Relaxed structures: P6/mmm AlB2(0001) on F-43m AlP(110)

11 cells of AlB2(0001) on 4 of AlP(110), with [5-4-10] along [1-10]; the film is strained by +2.9% and −3.5% in the plane and +0.4% along its normal. The learned potential PET-MAD placed the film on the substrate, for up to three pairs of terminations. DFT then relaxed up to 6 Å on each side of the interface, with the rest of the substrate held and the rest of the film rigid, and the same atoms of each slab alone.

The interface (84 Al, 88 B and 40 P atoms), relaxed in r2SCAN+rVV10:
212
Lattice="7.7267 0 0 0 10.9272 0 0 0 44.8" pbc="T T F"
P 3.858 1.223 6.964
P 7.722 1.223 6.964
P 3.858 6.686 6.964
P 7.722 6.686 6.964
Al 1.927 2.326 7.572
Al 5.791 2.326 7.572
Al 1.927 7.79 7.572
Al 5.791 7.79 7.572
Al 3.863 0.003 8.987
Al 7.726 0.003 8.987
Al 3.863 5.467 8.987
Al 7.726 5.467 8.987
P 1.93 4.099 9.081
P 5.793 4.099 9.081
P 1.93 9.562 9.081
P 5.793 9.562 9.081
P 0 1.342 10.98
P 3.863 1.342 10.98
Al 1.933 2.717 11.019
Al 5.796 2.717 11.019
P 0 6.806 10.98
P 3.863 6.806 10.98
Al 1.933 8.181 11.019
Al 5.796 8.181 11.019
Al 0 0 12.926
Al 3.863 0 12.926
P 1.932 4.098 12.926
P 5.795 4.098 12.926
Al 0 5.464 12.926
Al 3.863 5.464 12.926
P 1.932 9.561 12.926
P 5.795 9.561 12.926
P 0 1.366 14.858
P 3.863 1.366 14.858
Al 1.932 2.732 14.858
Al 5.795 2.732 14.858
P 0 6.83 14.858
P 3.863 6.83 14.858
Al 1.932 8.195 14.858
Al 5.795 8.195 14.858
Al 0 0 16.79
Al 3.863 0 16.79
P 1.932 4.098 16.79
P 5.795 4.098 16.79
Al 0 5.464 16.79
Al 3.863 5.464 16.79
P 1.932 9.561 16.79
P 5.795 9.561 16.79
P 0 1.366 18.721
P 3.863 1.366 18.721
Al 1.932 2.732 18.721
Al 5.795 2.732 18.721
P 0 6.83 18.721
P 3.863 6.83 18.721
Al 1.932 8.195 18.721
Al 5.795 8.195 18.721
P 1.944 4.091 20.647
Al 3.897 5.413 20.621
Al 7.697 5.391 20.614
P 1.923 9.624 20.617
P 5.771 9.593 20.64
Al 3.862 0.044 20.69
Al 7.698 0.02 20.658
P 5.789 4.005 20.721
P 7.686 6.847 22.438
Al 1.909 8.094 22.386
P 3.866 6.864 22.46
Al 5.799 8.198 22.539
P 0.02 1.366 22.605
Al 1.913 2.705 22.559
P 3.83 1.35 22.699
Al 5.789 2.677 22.743
P 1.759 4.215 24.357
P 5.708 4.428 24.391
Al 3.673 5.609 24.406
P 1.943 9.229 24.394
P 5.898 9.686 24.359
Al 7.71 5.755 24.491
Al 3.778 10.792 24.545
Al 0.187 10.885 24.481
B 1.598 3.76 26.297
B 4.845 4.4 26.288
B 6.518 4.725 26.303
B 1.352 8.453 26.268
B 3.019 8.775 26.33
B 6.267 9.386 26.326
B 7.199 1.79 26.404
B 2.787 2.417 26.442
B 4.395 2.74 26.426
B 7.666 3.402 26.435
B 2.055 5.468 26.414
B 6.956 6.432 26.426
B 0.893 6.77 26.37
B 4.169 7.429 26.366
B 5.791 7.711 26.387
B 0.649 0.477 26.494
B 2.304 0.807 26.451
B 5.563 1.453 26.451
B 3.683 5.784 26.493
B 0.178 9.77 26.546
B 5.081 10.761 26.498
B 3.465 10.436 26.595
Al 7.442 8.051 27.845
Al 6.728 0.171 27.922
Al 1.113 2.138 27.87
Al 6.037 3.078 27.877
Al 3.231 4.073 27.859
Al 0.413 5.103 27.87
Al 5.322 6.099 27.887
Al 2.534 7.109 27.874
Al 4.653 9.052 27.884
Al 1.813 10.077 27.924
Al 3.924 1.174 27.969
B 0.639 0.459 29.627
B 2.287 0.784 29.617
B 5.556 1.459 29.632
B 7.205 1.783 29.616
B 2.746 2.446 29.606
B 4.398 2.774 29.609
B 7.668 3.439 29.563
B 1.591 3.765 29.574
B 4.854 4.431 29.556
B 6.503 4.764 29.556
B 2.042 5.429 29.557
B 3.691 5.759 29.59
B 6.967 6.421 29.584
B 0.881 6.75 29.585
B 4.155 7.405 29.591
B 5.805 7.743 29.565
B 1.341 8.406 29.556
B 2.991 8.743 29.555
B 6.254 9.403 29.584
B 0.175 9.732 29.563
B 3.449 10.396 29.625
B 5.096 10.725 29.608
Al 6.73 0.129 31.198
Al 3.92 1.123 31.198
Al 1.11 2.116 31.198
Al 6.027 3.109 31.198
Al 3.218 4.103 31.198
Al 0.408 5.096 31.198
Al 5.325 6.09 31.198
Al 2.515 7.083 31.198
Al 7.432 8.076 31.198
Al 4.622 9.07 31.198
Al 1.813 10.063 31.198
B 0.633 0.464 32.839
B 2.286 0.79 32.837
B 5.55 1.457 32.839
B 7.203 1.784 32.837
B 2.74 2.45 32.839
B 4.394 2.777 32.837
B 7.657 3.444 32.839
B 1.584 3.77 32.837
B 4.848 4.437 32.839
B 6.501 4.764 32.837
B 2.038 5.431 32.839
B 3.691 5.757 32.837
B 6.955 6.424 32.839
B 0.882 6.751 32.837
B 4.145 7.417 32.839
B 5.798 7.744 32.837
B 1.335 8.411 32.839
B 2.989 8.737 32.837
B 6.252 9.404 32.839
B 0.179 9.731 32.837
B 3.443 10.397 32.839
B 5.096 10.724 32.837
Al 6.727 0.133 34.465
Al 3.917 1.126 34.465
Al 1.107 2.119 34.465
Al 6.024 3.113 34.465
Al 3.214 4.106 34.465
Al 0.405 5.1 34.465
Al 5.322 6.093 34.465
Al 2.512 7.086 34.465
Al 7.429 8.08 34.465
Al 4.619 9.073 34.465
Al 1.81 10.066 34.465
B 0.637 0.462 36.063
B 2.29 0.79 36.062
B 5.554 1.455 36.063
B 7.207 1.783 36.062
B 2.744 2.449 36.063
B 4.397 2.777 36.062
B 7.661 3.442 36.063
B 1.587 3.77 36.062
B 4.852 4.435 36.063
B 6.504 4.763 36.062
B 2.042 5.429 36.063
B 3.694 5.757 36.062
B 6.959 6.422 36.063
B 0.885 6.75 36.062
B 4.149 7.416 36.063
B 5.802 7.744 36.062
B 1.339 8.409 36.063
B 2.992 8.737 36.062
B 6.256 9.402 36.063
B 0.182 9.73 36.062
B 3.447 10.396 36.063
B 5.099 10.724 36.062
Al 6.73 0.134 37.848
Al 3.92 1.127 37.848
Al 1.111 2.12 37.848
Al 6.028 3.114 37.848
Al 3.218 4.107 37.848
Al 0.408 5.101 37.848
Al 5.325 6.094 37.848
Al 2.516 7.087 37.848
Al 7.433 8.081 37.848
Al 4.623 9.074 37.848
Al 1.813 10.068 37.848

The strained slab of P6/mmm AlB2(0001) alone (44 Al and 88 B atoms), relaxed in r2SCAN+rVV10:
132
Lattice="7.7267 0 0 0 10.9272 0 0 0 25.6" pbc="T T F"
B 0.613 0.45 7.071
B 2.3 0.762 7.071
B 5.53 1.443 7.071
B 7.217 1.755 7.071
B 2.72 2.437 7.071
B 4.407 2.749 7.071
B 7.638 3.43 7.071
B 1.598 3.742 7.071
B 4.828 4.424 7.071
B 6.515 4.735 7.071
B 2.018 5.417 7.071
B 3.704 5.729 7.071
B 6.935 6.41 7.071
B 0.895 6.722 7.071
B 4.125 7.403 7.071
B 5.812 7.716 7.071
B 1.316 8.397 7.071
B 3.003 8.709 7.071
B 6.232 9.39 7.071
B 0.193 9.703 7.071
B 3.423 10.384 7.071
B 5.11 10.696 7.071
Al 6.724 0.11 8.551
Al 3.915 1.103 8.551
Al 1.105 2.097 8.551
Al 6.022 3.09 8.551
Al 3.212 4.083 8.551
Al 0.402 5.077 8.551
Al 5.319 6.07 8.551
Al 2.51 7.063 8.551
Al 7.427 8.057 8.551
Al 4.617 9.05 8.551
Al 1.807 10.044 8.551
B 0.628 0.449 10.313
B 2.276 0.779 10.313
B 5.545 1.443 10.313
B 7.193 1.772 10.313
B 2.735 2.436 10.313
B 4.383 2.765 10.313
B 7.652 3.43 10.313
B 1.573 3.759 10.313
B 4.842 4.423 10.313
B 6.491 4.752 10.313
B 2.033 5.416 10.313
B 3.681 5.746 10.313
B 6.95 6.41 10.313
B 0.871 6.739 10.313
B 4.14 7.403 10.313
B 5.788 7.732 10.313
B 1.33 8.396 10.313
B 2.978 8.726 10.313
B 6.247 9.39 10.313
B 0.169 9.719 10.313
B 3.437 10.383 10.313
B 5.086 10.713 10.313
Al 6.719 0.12 11.903
Al 3.909 1.113 11.903
Al 1.099 2.107 11.903
Al 6.016 3.1 11.903
Al 3.207 4.093 11.903
Al 0.397 5.087 11.903
Al 5.314 6.08 11.903
Al 2.504 7.074 11.903
Al 7.421 8.067 11.903
Al 4.611 9.06 11.903
Al 1.802 10.054 11.903
B 0.622 0.454 13.544
B 2.275 0.781 13.542
B 5.539 1.448 13.544
B 7.192 1.774 13.542
B 2.729 2.441 13.544
B 4.383 2.768 13.542
B 7.646 3.434 13.544
B 1.573 3.761 13.542
B 4.837 4.428 13.544
B 6.49 4.754 13.542
B 2.027 5.421 13.544
B 3.68 5.748 13.542
B 6.944 6.415 13.544
B 0.871 6.741 13.542
B 4.134 7.408 13.544
B 5.787 7.735 13.542
B 1.325 8.401 13.544
B 2.978 8.728 13.542
B 6.241 9.395 13.544
B 0.168 9.721 13.542
B 3.432 10.388 13.544
B 5.085 10.715 13.542
Al 6.716 0.123 15.17
Al 3.906 1.117 15.17
Al 1.096 2.11 15.17
Al 6.013 3.103 15.17
Al 3.203 4.097 15.17
Al 0.394 5.09 15.17
Al 5.311 6.083 15.17
Al 2.501 7.077 15.17
Al 7.418 8.07 15.17
Al 4.608 9.064 15.17
Al 1.799 10.057 15.17
B 0.626 0.452 16.768
B 2.279 0.78 16.767
B 5.543 1.446 16.768
B 7.196 1.774 16.767
B 2.733 2.439 16.768
B 4.386 2.767 16.767
B 7.65 3.433 16.768
B 1.576 3.761 16.767
B 4.841 4.426 16.768
B 6.493 4.754 16.767
B 2.031 5.419 16.768
B 3.683 5.747 16.767
B 6.948 6.413 16.768
B 0.874 6.741 16.767
B 4.138 7.406 16.768
B 5.791 7.734 16.767
B 1.328 8.399 16.768
B 2.981 8.728 16.767
B 6.245 9.393 16.768
B 0.171 9.721 16.767
B 3.436 10.386 16.768
B 5.088 10.714 16.767
Al 6.719 0.124 18.553
Al 3.909 1.118 18.553
Al 1.1 2.111 18.553
Al 6.017 3.105 18.553
Al 3.207 4.098 18.553
Al 0.397 5.091 18.553
Al 5.314 6.085 18.553
Al 2.505 7.078 18.553
Al 7.422 8.071 18.553
Al 4.612 9.065 18.553
Al 1.802 10.058 18.553

The interface (84 Al, 88 B and 40 P atoms), relaxed in r2SCAN+rVV10:
212
Lattice="7.7267 0 0 0 10.9272 0 0 0 44.8" pbc="T T F"
P 3.858 1.223 6.934
P 7.722 1.223 6.934
P 3.858 6.686 6.934
P 7.722 6.686 6.934
Al 1.927 2.326 7.542
Al 5.791 2.326 7.542
Al 1.927 7.79 7.542
Al 5.791 7.79 7.542
Al 3.863 0.003 8.957
Al 7.726 0.003 8.957
Al 3.863 5.467 8.957
Al 7.726 5.467 8.957
P 1.93 4.099 9.051
P 5.793 4.099 9.051
P 1.93 9.562 9.051
P 5.793 9.562 9.051
P 0 1.342 10.95
P 3.863 1.342 10.95
Al 1.933 2.717 10.989
Al 5.796 2.717 10.989
P 0 6.806 10.95
P 3.863 6.806 10.95
Al 1.933 8.181 10.989
Al 5.796 8.181 10.989
Al 0 0 12.897
Al 3.863 0 12.897
P 1.932 4.098 12.897
P 5.795 4.098 12.897
Al 0 5.464 12.897
Al 3.863 5.464 12.897
P 1.932 9.561 12.897
P 5.795 9.561 12.897
P 0 1.366 14.828
P 3.863 1.366 14.828
Al 1.932 2.732 14.828
Al 5.795 2.732 14.828
P 0 6.83 14.828
P 3.863 6.83 14.828
Al 1.932 8.195 14.828
Al 5.795 8.195 14.828
Al 0 0 16.76
Al 3.863 0 16.76
P 1.932 4.098 16.76
P 5.795 4.098 16.76
Al 0 5.464 16.76
Al 3.863 5.464 16.76
P 1.932 9.561 16.76
P 5.795 9.561 16.76
P 0 1.366 18.692
P 3.863 1.366 18.692
Al 1.932 2.732 18.692
Al 5.795 2.732 18.692
P 0 6.83 18.692
P 3.863 6.83 18.692
Al 1.932 8.195 18.692
Al 5.795 8.195 18.692
P 1.924 9.594 20.542
Al 3.87 0.007 20.641
P 5.792 4.084 20.642
Al 3.875 5.449 20.615
Al 7.713 5.452 20.621
P 5.803 9.561 20.64
Al 7.72 0.032 20.658
P 1.932 4.104 20.651
Al 1.92 8.144 22.373
P 3.86 6.821 22.543
P 0 1.446 22.595
P 3.856 1.383 22.584
Al 5.766 2.729 22.59
Al 1.954 2.756 22.601
P 7.719 6.793 22.572
Al 5.797 8.188 22.574
P 1.907 9.664 24.078
Al 7.713 0.063 24.512
Al 0.025 5.355 24.452
Al 3.93 5.55 24.517
P 5.771 9.621 24.453
Al 3.817 0.058 24.56
P 5.755 4.068 24.556
P 1.96 3.969 24.722
Al 1.669 8.234 25.931
Al 2.139 5.697 26.482
Al 6.755 8.952 26.591
Al 0.737 2.573 26.725
Al 7.354 6.441 26.742
Al 6.189 0.853 26.767
Al 3.404 1.48 26.85
Al 5.494 3.551 26.896
Al 4.585 6.82 26.851
Al 3.896 9.538 26.959
Al 1.173 10.671 26.97
B 3.792 3.282 28.404
B 0.981 4.265 28.43
B 4.24 4.936 28.42
B 5.892 5.287 28.427
B 5.636 9.915 28.437
B 4.483 0.31 28.531
B 1.674 1.295 28.543
B 4.953 1.947 28.522
B 6.603 2.297 28.495
B 2.148 2.951 28.456
B 7.061 3.961 28.457
B 1.395 5.949 28.494
B 3.065 6.276 28.489
B 7.284 10.242 28.533
B 0.021 0.974 28.563
B 6.322 6.95 28.606
B 0.247 7.294 28.635
B 3.512 7.935 28.562
B 5.171 8.275 28.552
B 0.703 8.94 28.606
B 2.346 9.249 28.571
B 2.829 10.905 28.592
Al 2.606 4.601 30.017
Al 6.102 0.645 30.112
Al 3.307 1.648 30.12
Al 0.498 2.647 30.085
Al 5.403 3.631 30.078
Al 7.511 5.578 30.079
Al 4.689 6.568 30.114
Al 1.906 7.576 30.095
Al 6.812 8.581 30.126
Al 4.011 9.568 30.131
Al 1.189 10.557 30.152
B 4.479 0.296 31.752
B 0.016 0.963 31.754
B 1.67 1.289 31.752
B 4.933 1.956 31.754
B 6.587 2.283 31.752
B 2.124 2.949 31.754
B 3.777 3.276 31.752
B 7.04 3.943 31.754
B 0.967 4.269 31.752
B 4.231 4.936 31.754
B 5.884 5.263 31.752
B 1.421 5.929 31.754
B 3.074 6.256 31.752
B 6.338 6.923 31.754
B 0.265 7.249 31.752
B 3.528 7.916 31.754
B 5.182 8.243 31.752
B 0.719 8.909 31.754
B 2.372 9.236 31.752
B 5.636 9.903 31.754
B 7.289 10.23 31.752
B 2.826 10.896 31.754
Al 6.113 0.628 33.393
Al 3.303 1.621 33.393
Al 0.493 2.615 33.393
Al 5.41 3.608 33.393
Al 2.601 4.602 33.393
Al 7.518 5.595 33.393
Al 4.708 6.588 33.393
Al 1.898 7.582 33.393
Al 6.815 8.575 33.393
Al 4.005 9.569 33.393
Al 1.196 10.562 33.393
B 4.487 0.292 34.995
B 0.023 0.959 34.996
B 1.677 1.285 34.995
B 4.94 1.952 34.996
B 6.594 2.279 34.995
B 2.131 2.946 34.996
B 3.784 3.272 34.995
B 7.048 3.939 34.996
B 0.975 4.265 34.995
B 4.238 4.932 34.996
B 5.892 5.259 34.995
B 1.428 5.926 34.996
B 3.082 6.252 34.995
B 6.345 6.919 34.996
B 0.272 7.246 34.995
B 3.535 7.913 34.996
B 5.189 8.239 34.995
B 0.726 8.906 34.996
B 2.379 9.232 34.995
B 5.643 9.899 34.996
B 7.296 10.226 34.995
B 2.833 10.893 34.996
Al 6.116 0.626 36.737
Al 3.307 1.619 36.737
Al 0.497 2.613 36.737
Al 5.414 3.606 36.737
Al 2.604 4.6 36.737
Al 7.521 5.593 36.737
Al 4.712 6.586 36.737
Al 1.902 7.58 36.737
Al 6.819 8.573 36.737
Al 4.009 9.567 36.737
Al 1.199 10.56 36.737
B 4.48 0.293 38.248
B 0.026 0.958 38.248
B 1.67 1.287 38.248
B 4.943 1.951 38.248
B 6.587 2.28 38.248
B 2.134 2.945 38.248
B 3.778 3.274 38.248
B 7.051 3.938 38.248
B 0.968 4.267 38.248
B 4.241 4.931 38.248
B 5.885 5.26 38.248
B 1.431 5.925 38.248
B 3.075 6.254 38.248
B 6.348 6.918 38.248
B 0.266 7.247 38.248
B 3.538 7.911 38.248
B 5.183 8.24 38.248
B 0.729 8.905 38.248
B 2.373 9.234 38.248
B 5.646 9.898 38.248
B 7.29 10.227 38.248
B 2.836 10.892 38.248

The strained slab of P6/mmm AlB2(0001) alone (44 Al and 88 B atoms), relaxed in r2SCAN+rVV10:
132
Lattice="7.7267 0 0 0 10.9272 0 0 0 25.6" pbc="T T F"
Al 5.733 0.873 7.04
Al 2.923 1.866 7.04
Al 0.113 2.86 7.04
Al 5.03 3.853 7.04
Al 2.221 4.846 7.04
Al 7.138 5.84 7.04
Al 4.328 6.833 7.04
Al 1.518 7.827 7.04
Al 6.435 8.82 7.04
Al 3.626 9.813 7.04
Al 0.816 10.807 7.04
B 2.453 0.208 8.812
B 4.098 0.539 8.811
B 7.37 1.201 8.812
B 1.288 1.533 8.811
B 4.56 2.195 8.812
B 6.205 2.526 8.811
B 1.75 3.188 8.812
B 3.395 3.52 8.811
B 6.667 4.181 8.812
B 0.586 4.513 8.811
B 3.858 5.175 8.812
B 5.503 5.506 8.811
B 1.048 6.168 8.812
B 2.693 6.5 8.811
B 5.965 7.161 8.812
B 7.61 7.493 8.811
B 3.155 8.155 8.812
B 4.8 8.486 8.811
B 0.346 9.148 8.812
B 1.991 9.48 8.811
B 5.263 10.142 8.812
B 6.908 10.473 8.811
Al 5.733 0.871 10.402
Al 2.924 1.864 10.402
Al 0.114 2.858 10.402
Al 5.031 3.851 10.401
Al 2.221 4.845 10.401
Al 7.138 5.838 10.402
Al 4.329 6.831 10.402
Al 1.519 7.825 10.402
Al 6.436 8.818 10.401
Al 3.626 9.811 10.401
Al 0.816 10.805 10.401
B 2.448 0.212 12.059
B 4.101 0.539 12.057
B 7.365 1.205 12.059
B 1.291 1.532 12.057
B 4.555 2.199 12.059
B 6.208 2.525 12.057
B 1.745 3.192 12.059
B 3.398 3.519 12.057
B 6.662 4.186 12.059
B 0.589 4.512 12.057
B 3.852 5.179 12.059
B 5.506 5.506 12.057
B 1.043 6.172 12.059
B 2.696 6.499 12.057
B 5.96 7.166 12.059
B 7.613 7.492 12.057
B 3.15 8.159 12.059
B 4.803 8.486 12.057
B 0.34 9.152 12.059
B 1.994 9.479 12.057
B 5.257 10.146 12.059
B 6.911 10.473 12.057
Al 5.734 0.871 13.698
Al 2.925 1.864 13.698
Al 0.115 2.858 13.698
Al 5.032 3.851 13.698
Al 2.222 4.845 13.698
Al 7.139 5.838 13.698
Al 4.33 6.831 13.698
Al 1.52 7.825 13.698
Al 6.437 8.818 13.698
Al 3.627 9.811 13.698
Al 0.817 10.805 13.698
B 2.454 0.208 15.301
B 4.108 0.535 15.3
B 7.372 1.202 15.301
B 1.299 1.528 15.3
B 4.562 2.195 15.301
B 6.215 2.522 15.3
B 1.752 3.188 15.301
B 3.406 3.515 15.3
B 6.669 4.182 15.301
B 0.596 4.508 15.3
B 3.859 5.175 15.301
B 5.513 5.502 15.3
B 1.05 6.169 15.301
B 2.703 6.495 15.3
B 5.967 7.162 15.301
B 7.62 7.489 15.3
B 3.157 8.155 15.301
B 4.811 8.482 15.3
B 0.347 9.149 15.301
B 2.001 9.475 15.3
B 5.264 10.142 15.301
B 6.918 10.469 15.3
Al 5.738 0.869 17.042
Al 2.928 1.862 17.042
Al 0.119 2.856 17.042
Al 5.036 3.849 17.042
Al 2.226 4.843 17.042
Al 7.143 5.836 17.042
Al 4.333 6.829 17.042
Al 1.523 7.823 17.042
Al 6.44 8.816 17.042
Al 3.631 9.809 17.042
Al 0.821 10.803 17.042
B 2.458 0.207 18.553
B 4.102 0.536 18.553
B 7.375 1.201 18.553
B 1.292 1.53 18.553
B 4.565 2.194 18.553
B 6.209 2.523 18.553
B 1.755 3.187 18.553
B 3.399 3.517 18.553
B 6.672 4.181 18.553
B 0.59 4.51 18.553
B 3.862 5.174 18.553
B 5.507 5.503 18.553
B 1.053 6.168 18.553
B 2.697 6.497 18.553
B 5.97 7.161 18.553
B 7.614 7.49 18.553
B 3.16 8.154 18.553
B 4.804 8.483 18.553
B 0.35 9.148 18.553
B 1.994 9.477 18.553
B 5.267 10.141 18.553
B 6.911 10.47 18.553
